Relaxed surfaces of Na15Sn4Al7Mg4O30 (C2)

Miller indices refer to the conventional cell with roughly a = 5.2 Å, b = 45.0 Å, c = 5.6 Å, beta = 107.9°. A slab's termination, or an adsorbate's site, needn't be the most stable one. Unless it was free, the lattice is the bulk crystal's, which may come from another functional.

A (11-1) slab (21 Al, 12 Mg, 45 Na, 90 O and 12 Sn atoms), relaxed in r2SCAN with the first 68 atoms held:
180
Lattice="6.3628 0 0 -1.4069 22.6469 0 0 0 27.6846" pbc="T T F"
Al 0 20.794 11.54
Na 3.181 20.788 11.539
O 1.295 19.404 11.603
O -1.34 22.252 11.572
O -0.008 2.766 11.746
Mg 1.407 1.216 11.836
Na 4.588 1.254 11.84
O 1.34 22.231 11.787
Sn 1.407 4.246 12.129
Na 4.588 4.271 12.131
O 2.822 2.72 12.222
O 0.071 5.83 12.19
O 2.742 5.813 12.372
Na 4.588 7.241 12.418
Al 1.407 7.28 12.422
O 0.051 8.693 12.445
O -0.01 11.858 12.627
O 2.762 8.671 12.671
Mg 1.407 10.313 12.715
Na 4.588 10.35 12.719
Sn 1.407 13.336 13.007
Na 4.588 13.363 13.01
O 2.824 11.813 13.097
O 0.072 14.921 13.088
O 2.742 14.907 13.231
Al 1.407 16.346 13.298
Na 4.588 16.315 13.295
O 0.091 17.798 13.268
O 0.044 20.613 13.526
O 2.722 17.765 13.606
Al 1.407 19.123 13.566
Na 4.588 19.151 13.569
O 1.474 1.073 13.923
O 2.77 20.577 13.891
Sn 1.407 22.149 13.859
Na 4.588 22.142 13.858
O 4.153 1.056 14.096
Na 5.995 2.482 14.147
Al 2.814 2.528 14.151
O 1.458 3.937 14.174
O 4.17 3.915 14.399
Mg 2.814 5.559 14.444
Na 5.995 5.595 14.447
O 1.398 7.103 14.355
Na -0.368 8.609 14.739
Sn 2.814 8.585 14.736
O 4.23 7.058 14.827
O 1.478 10.168 14.797
O 4.149 10.151 14.979
Na -0.368 11.578 15.025
Al 2.814 11.62 15.029
O 1.461 13.031 15.051
O 4.167 13.009 15.279
Na -0.368 14.683 15.325
Mg 2.814 14.674 15.324
O 1.465 16.222 15.255
O 1.519 19.023 15.547
Na -0.368 17.54 15.601
Al 2.814 17.512 15.599
O 4.162 16.18 15.689
O 4.109 18.985 15.939
Na -0.368 20.369 15.875
Al 2.814 20.375 15.875
O 1.474 21.833 15.908
O 2.806 2.347 16.081
O 4.154 21.812 16.123
Na 1.039 0.836 16.176
Mg 4.221 0.797 16.172
Na 1.629 1.813 7.295
O 3.605 3.21 7.338
O 6.267 0.334 7.421
Mg 5.082 1.841 7.581
Na 1.711 4.807 7.656
O -0.007 3.327 7.846
O 3.55 6.304 7.829
Na 1.706 7.776 7.789
Sn 4.845 4.742 7.867
O -0.222 6.331 7.925
O 3.593 9.1 8.054
Na 1.736 10.756 8.149
O 3.542 12.324 8.248
Al 4.791 7.758 8.253
O -0.145 9.091 8.311
Mg 4.82 10.687 8.396
Na 1.702 13.793 8.522
O -0.068 12.259 8.69
Sn 4.859 13.756 8.737
O -0.171 15.343 8.828
O 3.612 15.375 8.762
Na 1.737 16.753 8.838
O 3.743 18.151 9.022
Na 1.782 19.552 9.041
Al 4.898 16.742 9.229
O -0.114 18.13 9.345
O 3.666 20.884 9.309
Sn 4.931 22.506 9.378
Al 4.913 19.493 9.498
O 4.979 1.521 9.572
O -0.06 20.919 9.572
Na 1.761 22.446 9.551
O 1.313 1.489 9.713
Al 0.008 2.946 9.839
Na 3.14 2.888 9.815
O 4.976 4.396 9.862
O 1.333 4.36 10.045
Mg -0.012 5.993 10.121
Na 3.104 6.03 10.121
O 4.909 7.518 10.087
Sn -0.006 9.017 10.389
Na 3.126 9.039 10.379
O 1.384 7.486 10.472
O 5.011 10.6 10.462
O 1.314 10.592 10.593
Al -0.013 12.033 10.68
Na 3.142 11.989 10.677
O 4.995 13.451 10.74
O 1.331 13.431 10.916
Mg 0.01 15.065 11.02
Na 3.121 15.085 11.005
O 5.011 16.584 11.042
Al 0.041 17.928 11.324
Na 3.138 17.962 11.309
O 5.078 19.385 11.332
O 1.349 16.576 11.357
O 5.648 2.325 16.46
Na 1.08 3.847 16.5
Sn 4.203 3.828 16.485
O 2.895 5.428 16.568
O 5.555 5.411 16.706
Na 1.073 6.804 16.789
Al 4.231 6.847 16.784
O 2.886 8.277 16.805
O 5.591 8.267 16.997
O 2.813 11.418 16.961
Na 1.104 9.909 17.07
Mg 4.221 9.874 17.061
O 5.651 11.368 17.359
Na 1.059 12.917 17.357
Sn 4.194 12.889 17.351
O 2.837 14.465 17.399
O -0.84 14.465 17.543
Na 1.031 15.898 17.634
Al 4.12 15.863 17.577
O 2.878 17.378 17.586
Al 4.181 18.734 17.771
O -0.905 17.311 17.879
O 2.923 20.211 17.882
Na 1.126 18.808 17.976
O -0.799 20.052 18.108
O 4.39 0.723 18.331
Al 5.791 2.171 18.306
Na 1.128 21.795 18.298
Sn 4.295 21.799 18.293
O 0.656 0.706 18.371
O 4.346 3.51 18.525
Na 2.487 2.086 18.801
O 0.609 3.475 18.768
Mg 5.749 5.083 18.753
O 4.279 6.698 18.764
Na 2.469 5.086 19.021
Sn 5.724 8.173 19.031
O 0.669 6.667 19.218
O 4.41 9.752 19.248
Al -0.593 11.233 19.206
Na 2.517 8.164 19.254
O 0.629 9.752 19.357
O 4.322 12.548 19.394
O 4.124 15.665 19.518
O 0.583 12.552 19.65
Mg -0.684 14.147 19.601
Na 2.477 11.155 19.688
Al -0.965 16.886 19.656
Na 2.376 14.177 19.843
O 0.427 15.871 19.989
O 4.49 18.404 20.038
Al -0.739 19.794 19.951
Na 2.299 17.241 20.144
O 4.627 21.218 20.24
O 0.856 19.281 20.276
Na 2.785 20.111 20.799

A (11-1) slab (21 Al, 12 Mg, 45 Na, 90 O and 12 Sn atoms), relaxed in r2SCAN with the first 65 atoms held:
180
Lattice="6.3628 0 0 -1.4069 22.6469 0 0 0 27.6225" pbc="T T F"
Al 0 12.039 11.52
Na 3.181 11.997 11.516
O 5.01 13.45 11.541
O 5.014 16.641 11.746
O 1.353 13.428 11.77
Mg 0 15.093 11.815
Na 3.181 15.102 11.816
O 5.068 19.442 12.037
Al 0 17.931 12.09
Na 3.181 17.959 12.092
O 1.349 16.599 12.18
O 1.295 19.404 12.43
Al 0 20.794 12.366
Na 3.181 20.788 12.366
O -1.34 22.252 12.398
O -0.008 2.766 12.572
O 1.34 22.231 12.614
Mg 1.407 1.216 12.663
Na 4.588 1.254 12.666
O 2.822 2.72 13.048
Sn 1.407 4.246 12.955
Na 4.588 4.271 12.958
O 0.071 5.83 13.017
O 2.742 5.813 13.198
Na 4.588 7.241 13.245
Al 1.407 7.28 13.248
O 0.051 8.693 13.271
O 2.762 8.671 13.497
Mg 1.407 10.313 13.542
Na 4.588 10.35 13.545
O -0.01 11.858 13.454
Sn 1.407 13.336 13.834
Na 4.588 13.363 13.836
O 2.824 11.813 13.924
O 0.072 14.921 13.914
O 2.742 14.907 14.058
Al 1.407 16.346 14.124
Na 4.588 16.315 14.121
O 0.091 17.798 14.094
O 2.722 17.765 14.432
Al 1.407 19.123 14.393
Na 4.588 19.151 14.395
O 0.044 20.613 14.353
O 1.474 1.073 14.749
O 2.77 20.577 14.717
Sn 1.407 22.149 14.685
Na 4.588 22.142 14.684
O 4.153 1.056 14.923
Al 2.814 2.528 14.977
Na 5.995 2.482 14.973
O 1.458 3.937 15
O 4.17 3.915 15.225
O 1.398 7.103 15.181
Mg 2.814 5.559 15.27
Na 5.995 5.595 15.274
Na -0.368 8.609 15.565
Sn 2.814 8.585 15.563
O 1.478 10.168 15.624
O 4.23 7.058 15.653
O 4.149 10.151 15.806
Na -0.368 11.578 15.852
Al 2.814 11.62 15.856
O 1.461 13.031 15.877
O 4.167 13.009 16.105
O 1.465 16.222 16.081
Na 0.256 15.666 7.338
O 4.888 14.198 7.399
O 2.307 17.097 7.514
Mg 3.707 15.72 7.599
Na 0.433 18.474 7.625
O 2.36 19.857 7.842
Na 0.403 21.279 7.782
O 4.949 17.185 7.938
Al 3.522 18.413 8.042
Na 1.781 1.628 8.07
O 2.257 22.64 8.087
O 3.573 3.213 8.194
O 4.851 19.897 8.207
O 6.286 0.029 8.283
Mg 4.858 1.577 8.346
Al 3.461 21.249 8.258
Na 1.72 4.713 8.416
Na 1.743 7.749 8.523
O 3.596 6.256 8.64
O -0.037 3.171 8.658
Sn 4.872 4.668 8.66
O -0.175 6.25 8.756
O 3.619 9.036 8.885
Na 1.752 10.76 8.945
Al 4.812 7.708 9.075
O -0.117 9.023 9.141
Mg 4.81 10.667 9.253
O 3.509 12.195 9.251
Sn 4.911 13.681 9.345
Na 1.743 13.677 9.495
O -0.031 12.156 9.592
O 3.61 15.361 9.607
O -0.067 15.312 9.725
Na 1.754 16.709 9.785
Al 5.008 16.744 9.833
O 3.66 18.25 9.894
Na 1.75 19.593 10.085
Al 5.01 19.563 10.09
O 3.594 21.079 10.143
O -0.057 18.192 10.159
Sn -1.376 22.596 10.333
Na 1.753 22.581 10.319
O 5.04 1.527 10.435
O -0.027 21.017 10.432
O 1.348 1.511 10.578
Na 3.157 2.906 10.573
Al -0.003 2.952 10.605
O 5.005 4.371 10.682
O 1.347 4.348 10.883
Mg 0.005 5.983 10.905
Na 3.112 6.025 10.899
O 4.934 7.475 10.923
Sn 0.014 9.008 11.197
Na 3.137 9.045 11.16
O 1.402 7.466 11.342
O 5.019 10.533 11.342
O 1.336 10.56 11.49
Na -0.348 14.671 16.086
Mg 2.819 14.659 16.088
Al 2.767 17.525 16.341
O 4.157 16.203 16.386
Na -0.334 17.551 16.351
O 1.514 19.031 16.385
Al 2.79 20.399 16.647
O 4.103 19.028 16.665
Na -0.338 20.383 16.653
O 1.491 21.836 16.772
O 2.836 2.335 16.943
O 4.162 21.833 16.916
Na 1.112 0.829 16.989
Mg 4.227 0.798 16.974
O 5.673 2.272 17.319
Na 1.094 3.823 17.293
Sn 4.232 3.806 17.292
O 2.917 5.405 17.421
O 5.579 5.383 17.545
Na 1.085 6.779 17.538
Al 4.231 6.812 17.568
O 2.895 8.253 17.652
O 5.613 8.238 17.835
Mg 4.199 9.853 17.794
Na 1.129 9.923 17.875
O 2.857 11.469 17.909
Na 1.097 13.08 18.123
O -0.65 11.331 18.189
Al 4.282 15.99 18.181
Sn 4.287 12.996 18.259
O -0.787 14.58 18.328
O 2.967 14.577 18.31
O 2.923 17.397 18.359
Na 1.076 15.94 18.543
Al 4.237 18.731 18.468
O -0.932 17.365 18.667
O 2.894 20.195 18.709
Na 1.035 18.714 18.855
Sn 4.293 21.73 18.932
O -0.874 20.112 19.034
Na 1.105 21.706 19.14
O 4.413 0.65 19.202
Al 5.793 2.128 19.155
O 0.644 0.605 19.291
O 4.37 3.456 19.356
Na 2.512 2.036 19.579
O 0.635 3.411 19.61
Mg 5.768 5.013 19.572
O 4.305 6.609 19.612
Na 2.502 5.008 19.819
Sn 5.72 8.062 19.838
Al 5.479 10.921 19.92
Na 2.533 8.047 20.021
O 4.293 9.558 20.003
O 0.708 6.632 20.06
O 0.521 9.823 20.269
O 4.533 12.341 20.27
Na 2.588 11.124 20.396
